Relaxed crystal structures

IrS2 (Pnma), relaxed in r2SCAN:
{"group": "Pnma", "cell": {"a": 19.95, "b": 3.58, "c": 5.656}, "sites": [["Ir", "4c", 0.0773, 0.25, 0.0735], ["Ir", "4c", 0.3039, 0.25, 0.0591], ["S", "4c", 0.1237, 0.25, 0.4532], ["S", "4c", 0.2632, 0.25, 0.6798], ["S", "4c", 0.3592, 0.25, 0.4367], ["S", "4c", 0.4914, 0.25, 0.7228]]}

PbHoCuSe3 (Pnma), relaxed in r2SCAN:
{"group": "Pnma", "cell": {"a": 10.584, "b": 4.043, "c": 13.557}, "sites": [["Pb", "4c", 0.2222, 0.25, 0.004], ["Ho", "4c", 0.4794, 0.25, 0.2429], ["Cu", "4c", 0.2641, 0.25, 0.721], ["Se", "4c", 0.088, 0.25, 0.6072], ["Se", "4c", 0.2332, 0.25, 0.3289], ["Se", "4c", 0.4537, 0.25, 0.616]]}

NaCuZrSe3 (Cmcm), no spin, relaxed in r2SCAN:
{"group": "Cmcm", "cell": {"a": 3.845, "b": 13.537, "c": 10.166}, "sites": [["Na", "4c", 0, 0.7549, 0.25], ["Cu", "4c", 0, 0.4713, 0.25], ["Zr", "4a", 0, 0, 0], ["Se", "4c", 0, 0.081, 0.25], ["Se", "8f", 0, 0.3668, 0.06]]}

NaCuZrSe3 (Cmcm), relaxed in r2SCAN:
{"group": "Cmcm", "cell": {"a": 3.845, "b": 13.537, "c": 10.166}, "sites": [["Na", "4c", 0, 0.755, 0.25], ["Cu", "4c", 0, 0.4713, 0.25], ["Zr", "4a", 0, 0, 0], ["Se", "4c", 0, 0.081, 0.25], ["Se", "8f", 0, 0.3668, 0.06]]}
